Relaxed structures from a DFT study of the etch step *Rh + *Cl → RhCl(g) (the Rh is an adatom, and takes Cl from the terrace) on Rh(111) with 1.0 Cl per nm² on its terrace

They can include metastable forms and reference structures, such as a clean host or a free molecule. Learned potentials proposed many of the starting structures, and made any amorphous part.

A slab (1 Cl and 65 Rh atoms), relaxed in r2SCAN+rVV10 with the first 32 atoms held:
66
Lattice="10.7142 0 0 -5.3571 9.2788 0 0 0 20" pbc="T T F"
Rh 0 1.546 6
Rh 2.679 1.546 6
Rh 5.357 1.546 6
Rh 8.036 1.546 6
Rh -1.339 3.866 6
Rh 1.339 3.866 6
Rh 4.018 3.866 6
Rh 6.696 3.866 6
Rh -2.679 6.186 6
Rh 0 6.186 6
Rh 2.679 6.186 6
Rh 5.357 6.186 6
Rh -4.018 8.506 6
Rh -1.339 8.506 6
Rh 1.339 8.506 6
Rh 4.018 8.506 6
Rh 1.339 0.773 8.187
Rh 4.018 0.773 8.187
Rh 6.696 0.773 8.187
Rh 9.375 0.773 8.187
Rh 0 3.093 8.187
Rh 2.679 3.093 8.187
Rh 5.357 3.093 8.187
Rh 8.036 3.093 8.187
Rh -1.339 5.413 8.187
Rh 1.339 5.413 8.187
Rh 4.018 5.413 8.187
Rh 6.696 5.413 8.187
Rh -2.679 7.732 8.187
Rh 0 7.732 8.187
Rh 2.679 7.732 8.187
Rh 5.357 7.732 8.187
Rh 0.001 0.001 10.333
Rh 2.681 0.006 10.331
Rh 5.355 0.001 10.334
Rh -1.34 2.32 10.323
Rh 4.015 2.325 10.344
Rh 0.007 4.638 10.338
Rh 2.68 4.639 10.324
Rh 5.348 4.639 10.341
Rh 8.035 4.638 10.329
Rh 1.342 6.953 10.341
Rh 4.015 6.952 10.341
Rh 6.691 6.958 10.331
Rh 2.675 9.277 10.327
Rh 1.36 2.316 10.37
Rh 6.678 2.31 10.361
Rh -1.333 6.974 10.364
Rh -0.017 1.541 12.491
Rh 8.047 1.549 12.489
Rh 2.64 1.557 12.535
Rh 5.398 1.562 12.528
Rh 1.272 3.838 12.522
Rh -1.351 3.865 12.489
Rh 4.058 3.873 12.514
Rh 6.708 3.875 12.492
Rh -2.685 6.175 12.488
Rh -0.002 6.176 12.503
Rh 5.365 6.188 12.502
Rh 2.681 6.257 12.52
Rh -4.046 8.485 12.484
Rh -1.344 8.457 12.525
Rh 1.364 8.5 12.487
Rh 4.022 8.514 12.491
Cl 4.024 0.745 14.377
Rh 2.653 4.665 14.377

A slab (1 Cl and 65 Rh atoms, net moment 0.5 μB), relaxed in r2SCAN+rVV10 with the first 32 atoms held:
66
Lattice="10.7142 0 0 -5.3571 9.2788 0 0 0 20" pbc="T T F"
Rh 0 1.546 6
Rh 2.679 1.546 6
Rh 5.357 1.546 6
Rh 8.036 1.546 6
Rh -1.339 3.866 6
Rh 1.339 3.866 6
Rh 4.018 3.866 6
Rh 6.696 3.866 6
Rh -2.679 6.186 6
Rh 0 6.186 6
Rh 2.679 6.186 6
Rh 5.357 6.186 6
Rh -4.018 8.506 6
Rh -1.339 8.506 6
Rh 1.339 8.506 6
Rh 4.018 8.506 6
Rh 1.339 0.773 8.187
Rh 4.018 0.773 8.187
Rh 6.696 0.773 8.187
Rh 9.375 0.773 8.187
Rh 0 3.093 8.187
Rh 2.679 3.093 8.187
Rh 5.357 3.093 8.187
Rh 8.036 3.093 8.187
Rh -1.339 5.413 8.187
Rh 1.339 5.413 8.187
Rh 4.018 5.413 8.187
Rh 6.696 5.413 8.187
Rh -2.679 7.732 8.187
Rh 0 7.732 8.187
Rh 2.679 7.732 8.187
Rh 5.357 7.732 8.187
Rh 0.001 0 10.34
Rh 2.681 0.006 10.338
Rh 5.355 0.001 10.339
Rh -1.339 2.319 10.331
Rh 4.015 2.325 10.345
Rh 0.007 4.64 10.34
Rh 2.68 4.639 10.342
Rh 5.349 4.64 10.345
Rh 8.035 4.638 10.336
Rh 1.342 6.954 10.345
Rh 4.015 6.952 10.344
Rh 6.691 6.958 10.341
Rh 2.677 9.277 10.336
Rh 1.361 2.317 10.374
Rh 6.679 2.311 10.366
Rh -1.332 6.973 10.371
Rh -0.017 1.54 12.5
Rh 8.048 1.549 12.497
Rh 2.641 1.555 12.536
Rh 5.398 1.559 12.532
Rh 1.263 3.832 12.531
Rh -1.35 3.865 12.498
Rh 4.072 3.864 12.524
Rh 6.711 3.875 12.5
Rh -2.683 6.173 12.497
Rh -0.002 6.176 12.508
Rh 5.366 6.189 12.51
Rh 2.681 6.267 12.527
Rh -4.044 8.488 12.494
Rh -1.342 8.458 12.529
Rh 1.36 8.502 12.497
Rh 4.023 8.515 12.502
Cl 4.024 0.744 14.387
Rh 2.66 4.664 14.38

A slab (1 Cl and 65 Rh atoms), relaxed in r2SCAN+rVV10 with the first 32 atoms held:
66
Lattice="10.7142 0 0 -5.3571 9.2788 0 0 0 20" pbc="T T F"
Rh 0 1.546 6
Rh 2.679 1.546 6
Rh 5.357 1.546 6
Rh 8.036 1.546 6
Rh -1.339 3.866 6
Rh 1.339 3.866 6
Rh 4.018 3.866 6
Rh 6.696 3.866 6
Rh -2.679 6.186 6
Rh 0 6.186 6
Rh 2.679 6.186 6
Rh 5.357 6.186 6
Rh -4.018 8.506 6
Rh -1.339 8.506 6
Rh 1.339 8.506 6
Rh 4.018 8.506 6
Rh 1.339 0.773 8.187
Rh 4.018 0.773 8.187
Rh 6.696 0.773 8.187
Rh 9.375 0.773 8.187
Rh 0 3.093 8.187
Rh 2.679 3.093 8.187
Rh 5.357 3.093 8.187
Rh 8.036 3.093 8.187
Rh -1.339 5.413 8.187
Rh 1.339 5.413 8.187
Rh 4.018 5.413 8.187
Rh 6.696 5.413 8.187
Rh -2.679 7.732 8.187
Rh 0 7.732 8.187
Rh 2.679 7.732 8.187
Rh 5.357 7.732 8.187
Rh 5.362 0.001 10.335
Rh 8.03 0.001 10.335
Rh 10.711 -0.001 10.329
Rh 1.339 2.325 10.334
Rh 6.696 2.317 10.334
Rh 0.003 4.64 10.327
Rh 2.675 4.64 10.327
Rh 5.355 4.636 10.334
Rh 8.037 4.636 10.334
Rh -4.018 6.958 10.329
Rh -1.334 6.959 10.34
Rh 4.012 6.96 10.34
Rh -2.676 9.278 10.329
Rh 4.034 2.314 10.366
Rh 9.358 2.314 10.366
Rh 1.339 6.976 10.361
Rh 0.015 1.547 12.488
Rh 2.663 1.547 12.488
Rh 5.317 1.569 12.528
Rh 8.075 1.569 12.526
Rh 1.339 3.835 12.529
Rh -1.341 3.871 12.504
Rh 4.019 3.871 12.503
Rh 6.696 3.906 12.486
Rh -2.677 6.188 12.489
Rh -0.031 6.188 12.533
Rh 2.708 6.188 12.533
Rh 5.354 6.188 12.489
Rh -4.018 8.507 12.486
Rh -1.371 8.485 12.486
Rh 1.339 8.469 12.539
Rh 4.048 8.485 12.486
Cl 6.698 0.79 14.371
Rh 1.339 5.404 14.429

A slab (1 Cl and 65 Rh atoms, net moment 0.3 μB), relaxed in r2SCAN+rVV10 with the first 32 atoms held:
66
Lattice="10.7142 0 0 -5.3571 9.2788 0 0 0 20" pbc="T T F"
Rh 0 1.546 6
Rh 2.679 1.546 6
Rh 5.357 1.546 6
Rh 8.036 1.546 6
Rh -1.339 3.866 6
Rh 1.339 3.866 6
Rh 4.018 3.866 6
Rh 6.696 3.866 6
Rh -2.679 6.186 6
Rh 0 6.186 6
Rh 2.679 6.186 6
Rh 5.357 6.186 6
Rh -4.018 8.506 6
Rh -1.339 8.506 6
Rh 1.339 8.506 6
Rh 4.018 8.506 6
Rh 1.339 0.773 8.187
Rh 4.018 0.773 8.187
Rh 6.696 0.773 8.187
Rh 9.375 0.773 8.187
Rh 0 3.093 8.187
Rh 2.679 3.093 8.187
Rh 5.357 3.093 8.187
Rh 8.036 3.093 8.187
Rh -1.339 5.413 8.187
Rh 1.339 5.413 8.187
Rh 4.018 5.413 8.187
Rh 6.696 5.413 8.187
Rh -2.679 7.732 8.187
Rh 0 7.732 8.187
Rh 2.679 7.732 8.187
Rh 5.357 7.732 8.187
Rh 5.362 0 10.342
Rh 8.03 0 10.342
Rh 10.711 0 10.338
Rh 1.339 2.326 10.338
Rh 6.696 2.318 10.339
Rh -2.677 4.636 10.343
Rh 0.002 4.64 10.333
Rh 2.676 4.641 10.333
Rh 5.355 4.636 10.343
Rh -4.018 6.957 10.337
Rh -1.334 6.958 10.344
Rh 4.012 6.959 10.344
Rh -2.675 9.278 10.338
Rh 4.033 2.315 10.371
Rh 9.359 2.315 10.371
Rh 1.339 6.975 10.368
Rh 0.014 1.544 12.496
Rh 2.663 1.545 12.495
Rh 5.318 1.568 12.532
Rh 8.074 1.568 12.53
Rh 1.339 3.821 12.541
Rh -1.338 3.871 12.51
Rh 4.017 3.871 12.51
Rh 6.696 3.9 12.496
Rh -2.679 6.188 12.499
Rh -0.046 6.194 12.542
Rh 2.724 6.195 12.542
Rh 5.358 6.188 12.498
Rh -4.018 8.506 12.497
Rh -1.37 8.488 12.494
Rh 1.339 8.467 12.542
Rh 4.049 8.487 12.494
Cl 6.696 0.791 14.38
Rh 1.34 5.402 14.428

A slab (1 Cl and 65 Rh atoms), relaxed in r2SCAN+rVV10 with the first 32 atoms held:
66
Lattice="10.7142 0 0 -5.3571 9.2788 0 0 0 20" pbc="T T F"
Rh 0 1.546 6
Rh 2.679 1.546 6
Rh 5.357 1.546 6
Rh 8.036 1.546 6
Rh -1.339 3.866 6
Rh 1.339 3.866 6
Rh 4.018 3.866 6
Rh 6.696 3.866 6
Rh -2.679 6.186 6
Rh 0 6.186 6
Rh 2.679 6.186 6
Rh 5.357 6.186 6
Rh -4.018 8.506 6
Rh -1.339 8.506 6
Rh 1.339 8.506 6
Rh 4.018 8.506 6
Rh 1.339 0.773 8.187
Rh 4.018 0.773 8.187
Rh 6.696 0.773 8.187
Rh 9.375 0.773 8.187
Rh 0 3.093 8.187
Rh 2.679 3.093 8.187
Rh 5.357 3.093 8.187
Rh 8.036 3.093 8.187
Rh -1.339 5.413 8.187
Rh 1.339 5.413 8.187
Rh 4.018 5.413 8.187
Rh 6.696 5.413 8.187
Rh -2.679 7.732 8.187
Rh 0 7.732 8.187
Rh 2.679 7.732 8.187
Rh 5.357 7.732 8.187
Rh 2.678 0.005 10.334
Rh -1.338 2.316 10.334
Rh 1.343 2.32 10.327
Rh 4.014 2.32 10.327
Rh 6.695 2.316 10.334
Rh -2.678 4.638 10.329
Rh 0.006 4.639 10.34
Rh 5.352 4.639 10.34
Rh -1.336 6.957 10.329
Rh 1.345 6.96 10.336
Rh 4.012 6.96 10.335
Rh 6.694 6.957 10.329
Rh 2.678 9.277 10.334
Rh 2.678 4.656 10.363
Rh 0.017 9.273 10.366
Rh 5.34 9.273 10.366
Rh 2.678 1.515 12.529
Rh -0.001 1.552 12.503
Rh 5.358 1.551 12.503
Rh 8.036 1.586 12.487
Rh -1.337 3.868 12.489
Rh 1.309 3.868 12.533
Rh 4.048 3.868 12.534
Rh 6.694 3.868 12.489
Rh -2.679 6.187 12.486
Rh -0.031 6.165 12.486
Rh 2.679 6.15 12.539
Rh 5.388 6.165 12.486
Rh -4.002 8.506 12.487
Rh -1.355 8.506 12.487
Rh 1.299 8.528 12.527
Rh 4.058 8.528 12.526
Rh 2.678 3.083 14.429
Cl 2.679 7.751 14.372

A slab (1 Cl and 65 Rh atoms, net moment 0.3 μB), relaxed in r2SCAN+rVV10 with the first 32 atoms held:
66
Lattice="10.7142 0 0 -5.3571 9.2788 0 0 0 20" pbc="T T F"
Rh 0 1.546 6
Rh 2.679 1.546 6
Rh 5.357 1.546 6
Rh 8.036 1.546 6
Rh -1.339 3.866 6
Rh 1.339 3.866 6
Rh 4.018 3.866 6
Rh 6.696 3.866 6
Rh -2.679 6.186 6
Rh 0 6.186 6
Rh 2.679 6.186 6
Rh 5.357 6.186 6
Rh -4.018 8.506 6
Rh -1.339 8.506 6
Rh 1.339 8.506 6
Rh 4.018 8.506 6
Rh 1.339 0.773 8.187
Rh 4.018 0.773 8.187
Rh 6.696 0.773 8.187
Rh 9.375 0.773 8.187
Rh 0 3.093 8.187
Rh 2.679 3.093 8.187
Rh 5.357 3.093 8.187
Rh 8.036 3.093 8.187
Rh -1.339 5.413 8.187
Rh 1.339 5.413 8.187
Rh 4.018 5.413 8.187
Rh 6.696 5.413 8.187
Rh -2.679 7.732 8.187
Rh 0 7.732 8.187
Rh 2.679 7.732 8.187
Rh 5.357 7.732 8.187
Rh 2.679 0.006 10.339
Rh -1.338 2.317 10.343
Rh 1.342 2.321 10.333
Rh 4.015 2.32 10.333
Rh 6.694 2.317 10.343
Rh 0.005 4.639 10.344
Rh 5.352 4.639 10.344
Rh 8.035 4.637 10.337
Rh -1.336 6.958 10.338
Rh 1.344 6.959 10.342
Rh 4.013 6.959 10.342
Rh 6.693 6.958 10.338
Rh 2.678 9.277 10.339
Rh 2.679 4.655 10.368
Rh 0.016 9.274 10.371
Rh 5.341 9.274 10.371
Rh 2.678 1.501 12.542
Rh 0.001 1.551 12.51
Rh 5.356 1.552 12.511
Rh 8.035 1.581 12.496
Rh -1.34 3.868 12.499
Rh 1.295 3.875 12.542
Rh 4.063 3.876 12.542
Rh 6.697 3.869 12.498
Rh 2.678 6.148 12.541
Rh -2.678 6.186 12.497
Rh -0.031 6.167 12.494
Rh 5.388 6.168 12.494
Rh -4.003 8.504 12.495
Rh -1.354 8.504 12.495
Rh 1.3 8.528 12.53
Rh 4.056 8.528 12.53
Rh 2.679 3.082 14.429
Cl 2.678 7.748 14.381

A slab (1 Cl and 65 Rh atoms, net moment 0.5 μB), relaxed in r2SCAN+rVV10 with the first 32 atoms held:
66
Lattice="10.7142 0 0 -5.3571 9.2788 0 0 0 22.5" pbc="T T F"
Rh 0 1.546 6
Rh 2.679 1.546 6
Rh 5.357 1.546 6
Rh 8.036 1.546 6
Rh -1.339 3.866 6
Rh 1.339 3.866 6
Rh 4.018 3.866 6
Rh 6.696 3.866 6
Rh -2.679 6.186 6
Rh 0 6.186 6
Rh 2.679 6.186 6
Rh 5.357 6.186 6
Rh -4.018 8.506 6
Rh -1.339 8.506 6
Rh 1.339 8.506 6
Rh 4.018 8.506 6
Rh 1.339 0.773 8.187
Rh 4.018 0.773 8.187
Rh 6.696 0.773 8.187
Rh 9.375 0.773 8.187
Rh 0 3.093 8.187
Rh 2.679 3.093 8.187
Rh 5.357 3.093 8.187
Rh 8.036 3.093 8.187
Rh -1.339 5.413 8.187
Rh 1.339 5.413 8.187
Rh 4.018 5.413 8.187
Rh 6.696 5.413 8.187
Rh -2.679 7.732 8.187
Rh 0 7.732 8.187
Rh 2.679 7.732 8.187
Rh 5.357 7.732 8.187
Rh 0.001 0 10.341
Rh 2.681 0.006 10.338
Rh 5.356 0.001 10.339
Rh -1.339 2.319 10.331
Rh 4.015 2.325 10.345
Rh 0.007 4.64 10.34
Rh 2.68 4.639 10.342
Rh 5.349 4.64 10.345
Rh 8.035 4.638 10.336
Rh 1.342 6.954 10.345
Rh 4.015 6.953 10.345
Rh 6.691 6.958 10.341
Rh 2.676 9.277 10.336
Rh 1.361 2.317 10.374
Rh 6.679 2.311 10.366
Rh -1.333 6.973 10.371
Rh -0.017 1.541 12.5
Rh 8.048 1.55 12.497
Rh 2.641 1.555 12.536
Rh 5.398 1.559 12.532
Rh 1.263 3.832 12.531
Rh -1.35 3.865 12.498
Rh 4.072 3.864 12.524
Rh 6.711 3.875 12.5
Rh -2.683 6.173 12.497
Rh -0.002 6.176 12.508
Rh 5.366 6.189 12.51
Rh 2.681 6.267 12.527
Rh -4.044 8.488 12.494
Rh -1.342 8.458 12.528
Rh 1.36 8.502 12.497
Rh 4.023 8.515 12.502
Cl 4.025 0.744 14.387
Rh 2.66 4.664 14.38

A molecule (1 Cl and 1 Rh atoms, net moment 2 μB), relaxed in r2SCAN+rVV10:
2
pbc="F F F"
Rh 0.055 1.06 -0.371
Cl -0.055 -1.06 0.371

A slab (1 Cl and 65 Rh atoms, net moment 0.3 μB), relaxed in r2SCAN+rVV10 with the first 32 atoms held:
66
Lattice="10.7142 0 0 -5.3571 9.2788 0 0 0 22.5" pbc="T T F"
Rh 0 1.546 6
Rh 2.679 1.546 6
Rh 5.357 1.546 6
Rh 8.036 1.546 6
Rh -1.339 3.866 6
Rh 1.339 3.866 6
Rh 4.018 3.866 6
Rh 6.696 3.866 6
Rh -2.679 6.186 6
Rh 0 6.186 6
Rh 2.679 6.186 6
Rh 5.357 6.186 6
Rh -4.018 8.506 6
Rh -1.339 8.506 6
Rh 1.339 8.506 6
Rh 4.018 8.506 6
Rh 1.339 0.773 8.187
Rh 4.018 0.773 8.187
Rh 6.696 0.773 8.187
Rh 9.375 0.773 8.187
Rh 0 3.093 8.187
Rh 2.679 3.093 8.187
Rh 5.357 3.093 8.187
Rh 8.036 3.093 8.187
Rh -1.339 5.413 8.187
Rh 1.339 5.413 8.187
Rh 4.018 5.413 8.187
Rh 6.696 5.413 8.187
Rh -2.679 7.732 8.187
Rh 0 7.732 8.187
Rh 2.679 7.732 8.187
Rh 5.357 7.732 8.187
Rh 2.674 0 10.341
Rh 5.358 0 10.336
Rh 10.713 -0.001 10.344
Rh -1.336 2.322 10.34
Rh 1.344 2.324 10.345
Rh 4.01 2.322 10.343
Rh 6.697 2.325 10.339
Rh 0.006 4.641 10.346
Rh 2.672 4.636 10.331
Rh 8.034 4.639 10.343
Rh -1.342 6.955 10.341
Rh 1.337 6.951 10.343
Rh 2.683 9.277 10.339
Rh 5.35 4.647 10.358
Rh 4.021 6.949 10.358
Rh 6.679 6.949 10.366
Rh 2.678 1.535 12.507
Rh 5.36 1.535 12.495
Rh 8.039 1.547 12.499
Rh 0.006 1.555 12.505
Rh 4.071 3.805 12.487
Rh -1.33 3.866 12.505
Rh 6.718 3.854 12.501
Rh -2.666 6.188 12.499
Rh -0.009 6.19 12.508
Rh 2.653 6.263 12.487
Rh -4.01 8.515 12.499
Rh -1.337 8.506 12.499
Rh 1.33 8.515 12.495
Rh 4.019 8.53 12.501
Rh 1.306 3.847 12.567
Rh 5.374 6.196 12.603
Rh 2.94 4.79 14.391
Cl 4.923 5.933 14.955

A slab (1 Cl and 65 Rh atoms, net moment 0.7 μB), relaxed in r2SCAN+rVV10 with the first 32 atoms held:
66
Lattice="10.7142 0 0 -5.3571 9.2788 0 0 0 22.5" pbc="T T F"
Rh 0 1.546 6
Rh 2.679 1.546 6
Rh 5.357 1.546 6
Rh 8.036 1.546 6
Rh -1.339 3.866 6
Rh 1.339 3.866 6
Rh 4.018 3.866 6
Rh 6.696 3.866 6
Rh -2.679 6.186 6
Rh 0 6.186 6
Rh 2.679 6.186 6
Rh 5.357 6.186 6
Rh -4.018 8.506 6
Rh -1.339 8.506 6
Rh 1.339 8.506 6
Rh 4.018 8.506 6
Rh 1.339 0.773 8.187
Rh 4.018 0.773 8.187
Rh 6.696 0.773 8.187
Rh 9.375 0.773 8.187
Rh 0 3.093 8.187
Rh 2.679 3.093 8.187
Rh 5.357 3.093 8.187
Rh 8.036 3.093 8.187
Rh -1.339 5.413 8.187
Rh 1.339 5.413 8.187
Rh 4.018 5.413 8.187
Rh 6.696 5.413 8.187
Rh -2.679 7.732 8.187
Rh 0 7.732 8.187
Rh 2.679 7.732 8.187
Rh 5.357 7.732 8.187
Rh 1.341 2.316 10.343
Rh 4.023 2.317 10.345
Rh 6.691 2.317 10.345
Rh 9.373 2.315 10.343
Rh 0 4.635 10.338
Rh 2.685 4.639 10.341
Rh 5.357 4.643 10.337
Rh 8.029 4.639 10.341
Rh -1.346 6.954 10.341
Rh 1.346 6.954 10.341
Rh -2.681 9.275 10.344
Rh 0 9.267 10.325
Rh 2.68 9.275 10.343
Rh 5.357 9.276 10.34
Rh 4.031 6.951 10.364
Rh 6.683 6.951 10.365
Rh 0 1.549 12.502
Rh 2.671 1.529 12.513
Rh 8.042 1.529 12.513
Rh 3.969 3.842 12.504
Rh 6.745 3.842 12.503
Rh -1.338 3.867 12.493
Rh 1.338 3.867 12.493
Rh -2.661 6.185 12.495
Rh 0 6.187 12.499
Rh 2.662 6.186 12.495
Rh -4.012 8.513 12.499
Rh -1.329 8.514 12.497
Rh 1.328 8.514 12.497
Rh 4.012 8.513 12.498
Rh 5.357 1.543 12.562
Rh 5.357 6.2 12.599
Rh 5.358 3.423 14.466
Cl 5.358 5.709 14.94

A slab (1 Cl and 65 Rh atoms, net moment 0.3 μB), relaxed in r2SCAN+rVV10 with the first 32 atoms held:
66
Lattice="10.7142 0 0 -5.3571 9.2788 0 0 0 22.5" pbc="T T F"
Rh 0 1.546 6
Rh 2.679 1.546 6
Rh 5.357 1.546 6
Rh 8.036 1.546 6
Rh -1.339 3.866 6
Rh 1.339 3.866 6
Rh 4.018 3.866 6
Rh 6.696 3.866 6
Rh -2.679 6.186 6
Rh 0 6.186 6
Rh 2.679 6.186 6
Rh 5.357 6.186 6
Rh -4.018 8.506 6
Rh -1.339 8.506 6
Rh 1.339 8.506 6
Rh 4.018 8.506 6
Rh 1.339 0.773 8.187
Rh 4.018 0.773 8.187
Rh 6.696 0.773 8.187
Rh 9.375 0.773 8.187
Rh 0 3.093 8.187
Rh 2.679 3.093 8.187
Rh 5.357 3.093 8.187
Rh 8.036 3.093 8.187
Rh -1.339 5.413 8.187
Rh 1.339 5.413 8.187
Rh 4.018 5.413 8.187
Rh 6.696 5.413 8.187
Rh -2.679 7.732 8.187
Rh 0 7.732 8.187
Rh 2.679 7.732 8.187
Rh 5.357 7.732 8.187
Rh 0 0 10.341
Rh 2.679 0.005 10.345
Rh 5.358 0.003 10.34
Rh 8.036 0.004 10.344
Rh 1.343 2.317 10.345
Rh 4.02 2.321 10.342
Rh 6.694 2.322 10.341
Rh 9.372 2.317 10.344
Rh 0 4.638 10.341
Rh 2.682 4.637 10.342
Rh 5.357 4.637 10.339
Rh 8.032 4.637 10.342
Rh -1.341 6.96 10.341
Rh 1.341 6.96 10.341
Rh 4.021 6.957 10.344
Rh 6.693 6.957 10.344
Rh 0 1.547 12.5
Rh 2.668 1.541 12.514
Rh 8.047 1.54 12.512
Rh -1.341 3.87 12.497
Rh 1.342 3.869 12.497
Rh -2.677 6.182 12.498
Rh 0 6.187 12.498
Rh 2.677 6.181 12.498
Rh 5.357 6.198 12.508
Rh -4.016 8.505 12.5
Rh -1.335 8.508 12.498
Rh 1.336 8.507 12.497
Rh 4.017 8.504 12.5
Rh 5.357 1.509 12.556
Rh 3.986 3.884 12.556
Rh 6.731 3.885 12.553
Rh 5.365 3.106 14.431
Cl 5.417 3.195 16.629
